Relaxed crystal structures

BaAg2Se2 (C2/m), relaxed in r2SCAN+rVV10:
{"group": "C2/m", "cell": {"a": 7.836, "b": 4.513, "c": 7.393, "beta": 93.36}, "sites": [["Ba", "2a", 0, 0, 0], ["Ag", "4i", 0.6914, 0, 0.3732], ["Se", "4i", 0.6505, 0, 0.7417]]}
